Relaxed structures: amorphous Si53Al29Y18 oxynitride with 6% N

A learned potential made each cell by melting and quenching, and set its density. DFT then relaxed only the atoms.

A cell of the glass (Al8N3O47Si16Y5), relaxed in r2SCAN:
79
Lattice="10.2176 0 0 0 10.2176 0 0 0 10.2176" pbc="T T T"
O 0.457 1.174 0.023
Al 3.771 2.225 0.018
O 9.921 4.21 0.003
Y 5.082 9.667 0.122
O 5.41 5.599 0.226
N 7.187 3.525 0.37
O 3.25 0.715 0.626
Y 1.85 9.42 0.686
Y 2.303 5.076 0.853
Si 8.567 4.316 0.988
O 8.121 6.003 1.021
O 4.311 3.533 1.051
Si 5.776 4.212 1.092
O 8.6 0.677 1.345
O 0.706 6.829 1.408
O 7.691 8.58 1.543
O 3.925 8.39 1.624
O 6.013 0.306 1.905
Si 7.554 7.106 2.139
Si 7.484 10.084 2.191
O 9.055 3.991 2.471
O 3.481 6.035 2.561
O 0.566 9.124 2.643
O 6.114 4.326 2.719
O 6.052 7.035 2.768
Si 4.395 7.408 2.803
Si 0.246 7.5 2.789
O 1.554 4.262 2.882
O 8.833 7.134 3.264
O 2.456 1.193 3.486
Al 0.094 3.53 3.559
Al 0.986 0.306 3.785
Al 2.336 5.553 3.842
O 7.992 10.165 3.766
O 9.974 1.702 3.879
Si 6.103 3.449 4.096
O 0.947 6.733 4.076
O 4.788 2.525 4.181
O 7.427 2.495 4.163
O 3.927 7.869 4.284
Si 8.446 1.323 4.495
Si 3.524 1.591 4.663
O 10.053 4.239 5.181
N 1.306 9.474 5.165
O 3.161 5.119 5.253
Al 3.1 9.004 5.3
O 4.026 0.245 5.401
O 6.305 4.453 5.399
Y 9.315 6.358 5.512
O 2.71 2.542 5.729
O 8.661 1.101 6.078
Si 3.045 4.001 6.397
Si 0.813 9.03 6.656
Al 0.156 4.086 6.927
O 9.904 7.9 6.946
Si 6.023 4.241 7.025
O 2.339 8.206 6.981
O 4.446 3.898 7.221
O 1.799 4.368 7.341
O 9.399 5.43 7.462
O 0.357 0.081 7.577
Si 9.317 1.135 7.556
O 6.933 3.071 7.609
O 10.111 2.588 7.852
O 6.373 5.622 7.857
O 4.055 6.523 8.353
Si 2.815 7.532 8.446
N 8.286 0.945 8.893
Si 5.56 6.455 9.024
Al 6.905 2.27 9.17
O 1.615 6.718 9.179
Y 9.685 6.87 9.207
O 6.135 7.898 9.338
O 3.174 8.845 9.27
O 5.283 1.624 9.463
Al 0.622 2.776 9.55
O 2.276 3.199 9.845
O 9.837 8.991 9.965
Si 9.273 0.299 10.135

A cell of the glass (Al9N3O48Si15Y6), relaxed in r2SCAN:
81
Lattice="10.2909 0 0 0 10.2909 0 0 0 10.2909" pbc="T T T"
O 8.38 0.42 0.044
O 0.849 0.376 0.387
Al 5.016 3 0.402
O 0.515 3.539 0.385
Si 9.773 9.874 0.427
O 7.437 7.655 0.552
Si 3.459 6.738 0.819
O 2.16 7.741 0.79
O 4.861 7.536 1.019
Y 1.993 2.084 1.122
O 6.587 2.932 1.235
Si 7.49 4.303 1.335
Si 6.309 7.028 1.532
O 3.861 3.412 1.643
O 6.332 5.429 1.702
O 9.472 9.447 1.971
Y 7.187 9.871 2.045
O 3.219 5.881 2.166
O 5.196 0.282 2.385
O 2.52 0.577 2.705
O 8.349 4.067 2.734
Y 1.213 8.808 2.747
Si 3.351 4.404 2.835
O 6.677 7.754 2.946
O 1.867 3.804 3.121
Si 3.95 0.227 3.395
O 0.232 6.806 3.593
O 7.559 0.752 3.837
Y 0.018 4.731 3.782
O 3.682 8.944 3.86
O 4.427 4.428 4.03
Y 6.956 2.955 4.106
O 4.305 1.218 4.691
Al 6.681 7.244 4.668
O 1.038 9.017 4.78
O 4.962 6.969 4.988
O 2.474 6.894 5.246
Si 3.659 7.936 5.163
O 6.903 5.515 5.303
Al 0.725 7.145 5.332
Si 7.696 10.28 5.331
Al 5.071 5.162 5.513
N 7.496 8.609 5.485
O 8.4 3.19 5.773
O 0.453 5.345 5.828
N 9.214 0.506 5.937
O 5.589 3.237 5.916
O 6.487 0.849 6.111
Si 5.083 1.673 6.051
Al 0.366 9.702 6.213
O 3.8 8.845 6.487
Si 9.289 2.047 6.602
O 0.511 2.581 6.616
O 10.033 8.026 6.634
Al 0.946 4.213 7.11
Al 8.327 8.165 7.083
O 4.855 5.461 7.252
O 1.613 10.141 7.338
O 4.262 1.498 7.416
Y 7.491 4.638 7.46
Si 2.786 9.122 7.738
O 2.524 4.339 7.9
O 8.382 1.929 8.07
O 8.022 6.715 8.087
O 7.921 9.507 8.12
O 9.805 4.341 8.205
O 2.116 7.768 8.285
Si 3.937 4.891 8.48
Si 7.7 0.614 8.806
Si 4.519 0.838 8.878
O 3.805 9.697 8.895
O 6.133 0.882 9.187
O 5.077 3.938 9.214
Al 1.119 7.555 9.643
O 3.518 5.889 9.742
Si 9.912 4.531 9.823
Al 8.612 6.844 9.788
O 9.866 8.479 9.831
O 0.103 6.138 9.894
O 3.913 1.705 10.108
N 8.286 4.883 10.262

A cell of the glass (Al8N3O47Si16Y5), relaxed in r2SCAN:
79
Lattice="10.2176 0 0 0 10.2176 0 0 0 10.2176" pbc="T T T"
Al 3.52 3.572 0.045
Al 3.782 6.273 0.096
O 1.971 2.832 0.285
O 8.126 4.437 0.311
O 5.336 7.076 0.524
O 3.526 4.844 1.407
O 8.292 6.874 1.377
Si 3.16 0.352 1.466
O 8.452 9.918 1.531
O 1.567 0.149 1.554
Si 8.592 5.256 1.734
O 10.102 4.932 2.058
Al 5.122 7.954 2.127
O 4.156 9.418 2.075
O 9.624 1.963 2.213
Y 1.196 3.31 2.346
Si 8.26 1.136 2.528
O 3.531 1.594 2.461
O 6.781 1.675 2.526
Al 8.295 8.346 2.537
O 4.079 6.79 2.918
O 7.604 4.944 3.001
Si 3.853 5.227 3.014
N 6.568 8.516 3.222
Y 0.624 0.337 3.503
Y 5.199 0.656 3.614
O 5.124 4.393 3.598
O 9.746 8.348 3.651
O 2.511 4.772 3.883
O 8.58 0.606 4.075
Si 6.526 4.978 4.21
O 1.131 2.259 4.484
O 6.203 6.419 4.824
Si 6.146 8.039 4.842
O 1.186 6.675 5.028
O 1.599 9.209 4.984
Si 0.383 8.059 5.056
O 4.664 8.684 5.06
Si 2.055 5.364 5.434
O 7.056 4.195 5.541
Al 8.054 1.379 5.65
O 6.243 1.469 5.577
O 3.783 0.772 5.682
O 9.177 2.674 5.891
Al 3.202 9.263 5.919
Si 0.578 2.693 5.995
O 7.09 8.458 6.095
O 3.419 5.614 6.235
N 0.944 4.396 6.323
O 9.646 8.246 6.34
Si 4.894 1.624 6.549
O 8.465 0.32 6.935
O 4.568 3.161 6.854
Si 7.363 4.625 7.077
Si 8.322 8.955 7.094
O 1.154 1.784 7.205
O 8.693 5.58 7.324
O 2.739 8.367 7.33
Al 4.41 4.796 7.42
Si 0.099 5.163 7.636
O 6.102 5.497 7.694
O 5.048 0.819 7.944
O 7.542 3.39 8.14
O 0.844 6.512 8.129
Si 1.749 7.912 8.553
O 10.034 3.996 8.797
N 8.026 8.682 8.772
O 0.874 9.203 8.957
O 3.8 4.946 9.109
Y 1.084 1.088 9.212
Si 8.642 3.308 9.348
Si 5.018 1.08 9.544
Y 7.198 6.816 9.458
O 8.883 1.703 9.676
O 2.607 7.389 9.838
Al 7.955 0.013 9.863
O 4.915 2.63 9.944
O 3.552 0.465 10.079
O 6.284 0.341 10.17

A cell of the glass (Al9N3O48Si15Y6), relaxed in r2SCAN:
81
Lattice="10.2909 0 0 0 10.2909 0 0 0 10.2909" pbc="T T T"
O 8.74 6.915 0.021
O 5.516 8.352 0.021
O 10.188 2.987 0.073
Si 2.345 6.354 0.11
O 10.125 9.173 0.083
O 5.15 2.507 0.2
O 8.013 1.424 0.697
Si 1.387 3.44 0.7
O 3.873 6.42 0.762
N 2.403 2.091 0.902
Y 1.857 10.172 0.912
Al 7.716 5.645 1.018
Si 9.888 7.68 0.968
N 1.295 7.267 1.142
Si 5.027 7.444 1.285
O 7.274 3.914 1.419
Si 4.009 2.261 1.459
O 6.48 6.818 1.905
O 4.642 0.777 2.01
O 9.155 5.532 2.068
O 1.058 4.006 2.172
O 9.127 8.132 2.323
O 4.281 8.451 2.365
O 4.053 3.465 2.538
Y 7.857 2.269 2.738
Si 10.2 4.77 2.989
Al 7.62 7.651 3.118
O 1.516 9.831 3.121
Al 5.112 9.777 3.338
Y 2.321 7.429 3.447
O 9.307 0.731 3.549
O 3.819 5.958 3.528
O 6.804 9.203 3.457
O 9.439 3.538 3.798
Si 3.984 4.416 3.905
O 0.743 5.766 3.98
Si 0.446 0.208 4.161
O 6.414 1.48 4.343
O 7.829 6.573 4.474
O 5.389 3.95 4.624
O 4.473 9.354 4.949
O 0.965 1.568 4.962
O 2.763 4.164 5.009
O 3.898 1.865 5.224
O 10.208 9.302 5.203
Si 5.389 2.434 5.277
Y 7.945 10.191 5.254
Al 9.835 2.883 5.449
Al 1.277 5.348 5.661
Al 2.328 2.499 5.857
Si 8.216 5.876 5.887
O 8.391 4.216 6.045
N 1.893 7.071 6.134
O 9.749 6.383 6.221
O 8.708 1.761 6.265
O 0.829 3.73 6.295
Al 0.221 7.983 6.409
Si 5.08 9.104 6.428
O 6.671 9.023 6.55
O 6.036 2.547 6.764
O 7.179 6.211 7.036
Al 7.669 2.965 7.071
O 4.424 7.775 7.172
Si 2.799 7.663 7.433
O 4.695 0.03 7.527
O 2.47 1.641 7.455
O 2.274 9.248 7.51
O 9.625 8.702 7.775
Si 3.107 0.295 7.994
Y 7.016 7.331 8.736
O 9.64 0.919 8.917
O 7.791 2.926 8.929
O 2.5 6.965 8.875
Si 9.232 9.627 9.029
O 7.625 9.533 9.219
O 3.366 0.066 9.606
Si 8.955 2.072 9.843
O 6.615 5.391 9.832
Y 5.691 0.192 9.899
Al 6.475 3.674 10.168
O 1.96 4.762 10.19

A cell of the glass (Al8N3O47Si16Y5), relaxed in r2SCAN:
79
Lattice="10.2176 0 0 0 10.2176 0 0 0 10.2176" pbc="T T T"
O 8.097 8.395 0.125
O 1.025 10.149 0.136
Si 9.083 5.079 0.312
O 2.789 6.587 0.315
Si 3.716 2.567 0.356
O 3.439 8.943 0.807
O 4.675 3.744 1.04
O 9.737 6.537 1.039
Al 2.304 10.186 1.325
O 3.16 1.572 1.518
O 8.793 4.079 1.541
Al 1.475 6.314 1.517
Si 8.744 7.887 1.524
Si 3.829 7.525 1.586
O 4.786 6.089 1.772
O 1.159 4.887 2.409
O 9.828 8.692 2.37
Si 4.966 4.581 2.479
O 2.519 7.292 2.633
O 7.478 7.626 2.584
O 6.575 4.553 2.805
O 4.898 8.341 2.825
Si 8.09 4 2.979
O 1.848 10.162 3.055
O 8.044 2.397 3.275
O 7.037 10.128 3.255
Si 6.424 8.591 3.39
N 4.098 3.978 3.767
Al 0.392 9.421 3.758
Y 2.908 1.852 3.918
Si 0.615 4.547 3.875
Si 7.947 1.012 4.082
N 9.109 4.855 4.11
O 0.943 2.986 4.252
O 9.465 0.451 4.416
Y 3.338 8.08 4.601
O 4.239 0.283 4.91
O 1.435 5.433 4.988
O 1.008 8.42 5.096
O 6.204 8.572 5.063
O 4.679 6.287 5.249
Si 4.515 4.641 5.291
N 7.169 1.32 5.574
Al 5.813 0.049 5.686
Si 8.574 5.343 5.731
O 7.152 6.005 5.848
O 2.071 1.157 5.919
O 5.743 3.717 5.909
Y 0.151 2.003 6.086
Si 6.978 2.821 6.425
O 8.383 3.712 6.36
O 3.333 4.361 6.39
Si 1.891 5.092 6.524
O 9.613 6.333 6.459
Al 5.943 7.025 6.58
O 3.697 8.631 6.634
Al 3.336 0.178 6.699
Al 0.526 7.673 6.664
O 1.005 3.893 7.204
O 5.07 0.59 7.27
O 1.888 6.56 7.273
O 6.813 8.163 7.766
O 4.913 6.313 7.928
O 0.436 9.019 7.87
O 6.753 2.412 8.007
O 0.475 1.563 8.344
O 2.674 10.196 8.368
Si 5.827 1.2 8.597
Si 1.08 0.042 8.747
Y 3.415 7.852 8.673
Al 1.014 3.248 8.879
O 6.625 0.021 9.336
Si 6.79 8.6 9.328
O 4.767 1.82 9.61
O 2.541 3.187 9.695
O 0.032 4.43 9.675
O 7.713 5.48 9.826
Y 5.621 5.57 9.78
O 5.524 7.801 10.026

A cell of the glass (Al8N3O47Si16Y5), relaxed in r2SCAN:
79
Lattice="10.2176 0 0 0 10.2176 0 0 0 10.2176" pbc="T T T"
Si 4.038 0.866 0.112
O 0.573 8.629 0.217
N 2.845 9.896 0.181
Si 7.058 0.972 0.26
O 7.145 2.566 0.316
O 2.217 4.772 0.293
Al 6.633 4.258 0.435
O 4.835 4.512 0.671
Si 9.668 7.681 0.82
O 6.21 7.549 0.909
O 3.947 1.944 1.262
O 0.126 6.195 1.253
Al 1.613 9.352 1.391
O 7.177 0.141 1.633
Si 1.37 5.145 1.576
Al 7.118 8.561 2.003
O 7.139 4.77 2.084
O 0.396 4.063 2.278
N 8.876 8.061 2.292
O 0.681 0.228 2.387
O 2.589 5.713 2.626
O 1.678 8.131 2.651
Si 3.89 1.836 2.913
Y 4.945 4.733 2.89
Y 8.923 5.437 3.106
O 4.167 0.289 3.309
O 5.277 2.62 3.337
Al 9.65 9.486 3.322
Y 0.415 2.138 3.414
O 2.578 2.565 3.399
O 6.363 8.73 3.54
Si 2.241 7.026 3.632
O 8.783 0.791 3.716
Y 6.643 0.74 3.878
O 3.533 7.674 4.344
O 5.82 6.057 4.401
O 9.363 3.772 4.63
O 1.15 6.298 4.628
Al 3.666 9.429 4.616
O 9.912 8.8 4.895
Al 6.03 7.838 5.036
O 2.185 10.119 5.199
O 7.653 7.571 5.614
O 5.169 9.384 5.628
O 0.671 2.033 5.827
O 4.337 4.325 5.823
O 6.83 1.537 5.9
Si 5.552 5.365 5.879
Si 9.911 3.376 6.109
Si 9.08 8.135 6.068
O 6.87 4.448 6.172
Si 1.921 1.032 6.293
Si 1.023 6.094 6.287
O 3.335 1.824 6.407
O 0.701 4.525 6.633
Si 7.088 2.917 6.73
O 5.203 6.748 6.676
O 9.914 6.896 6.714
O 2.341 6.599 6.983
O 8.688 2.973 7.115
Al 4.134 3.179 7.169
O 8.839 9.198 7.304
Y 5.503 0.273 7.502
O 1.493 0.323 7.733
Al 3.781 7.167 7.725
O 5.817 2.659 7.76
O 3.65 8.952 7.909
O 3.562 3.973 8.543
O 6.59 8.345 8.545
O 3.699 1.179 8.734
Si 8.165 8.964 8.732
Si 2.682 10.012 8.696
O 7.976 0.286 9.296
O 3.972 6.466 9.302
O 6.881 5.522 9.455
Si 6.891 7.106 9.734
Si 3.675 4.959 9.771
N 8.541 7.667 9.759
O 5.58 0.466 9.961
